Relaxed surfaces of RhRu3 (P21/m)

Miller indices refer to the conventional cell with roughly a = 4.7 Å, b = 2.7 Å, c = 8.6 Å, beta = 90.0°. A slab's termination, or an adsorbate's site, needn't be the most stable one. Unless it was free, the lattice is the bulk crystal's, which may come from another functional.

A (001) slab (4 Rh and 12 Ru atoms), relaxed in r2SCAN:
16
Lattice="2.7032 0 0 0 4.6885 0 0 0 29.3382" pbc="T T F"
Rh 0.676 0.389 7.216
Ru 2.027 2.738 7.293
Ru 0.676 1.935 9.338
Ru 2.027 4.316 9.338
Ru 0.676 0.385 11.431
Ru 2.027 2.736 11.44
Ru 0.676 1.951 13.566
Rh 2.027 4.293 13.57
Rh 0.676 0.395 15.768
Ru 2.027 2.738 15.772
Ru 0.676 1.953 17.899
Ru 2.027 4.304 17.907
Ru 0.676 0.372 20
Ru 2.027 2.753 20
Ru 0.676 1.951 22.046
Rh 2.027 4.3 22.122

A (100) slab (6 Rh and 18 Ru atoms), relaxed in r2SCAN with the first 8 atoms held:
24
Lattice="2.7032 0 0 0 8.549 0 0 0 26.9237" pbc="T T F"
Rh 2.027 1.096 11.899
Ru 2.027 5.314 11.899
Ru 0.676 3.235 12.68
Rh 0.676 7.453 12.679
Ru 0.676 1.09 14.241
Ru 0.676 5.329 14.244
Ru 2.027 3.219 15.023
Ru 2.027 7.459 15.025
Ru 2.027 5.297 7.342
Rh 2.027 1.108 7.354
Ru 0.676 3.236 7.99
Rh 0.676 7.452 7.981
Ru 0.676 5.339 9.55
Ru 0.676 1.083 9.562
Ru 2.027 3.225 10.316
Ru 2.027 7.46 10.324
Rh 2.027 1.104 16.589
Ru 2.027 5.309 16.607
Rh 0.676 7.456 17.333
Ru 0.676 3.237 17.39
Ru 0.676 1.063 18.933
Ru 0.676 5.339 18.922
Ru 2.027 3.196 19.601
Ru 2.027 7.482 19.597

A (110) slab (10 Rh and 30 Ru atoms), relaxed in r2SCAN:
40
Lattice="5.412 0 0 0.0003 8.549 0 0 0 24.5694" pbc="T T F"
Rh 1.376 1.084 7.331
Ru 1.364 5.33 7.329
Ru 4.051 5.316 7.338
Ru 4.034 1.093 7.371
Ru 0.005 3.23 7.994
Ru 2.708 3.218 7.981
Rh 0.016 7.464 7.962
Ru 2.711 7.461 7.995
Ru 0.014 5.323 9.536
Ru 2.695 5.327 9.541
Rh 0 1.087 9.584
Ru 2.696 1.09 9.553
Ru 1.354 3.223 10.312
Ru 4.061 3.243 10.305
Rh 4.058 7.45 10.326
Ru 1.36 7.462 10.299
Ru 1.359 1.094 11.912
Rh 4.061 1.1 11.916
Ru 1.353 5.327 11.902
Ru 4.066 5.309 11.907
Ru 0.008 3.222 12.668
Ru 2.707 3.24 12.662
Rh 2.712 7.449 12.653
Ru 0.002 7.455 12.658
Rh 2.716 1.099 14.243
Ru 0.001 1.087 14.27
Ru 0.008 5.326 14.257
Ru 2.713 5.306 14.264
Ru 1.348 3.226 15.034
Ru 4.079 3.222 15.029
Rh 1.362 7.462 14.985
Ru 4.078 7.459 15.016
Rh 1.346 1.085 16.607
Ru 4.063 1.088 16.574
Ru 1.357 5.319 16.575
Ru 4.066 5.331 16.588
Ru 2.723 3.233 17.232
Ru 5.41 3.219 17.241
Ru 2.74 7.456 17.198
Rh 5.398 7.465 17.239
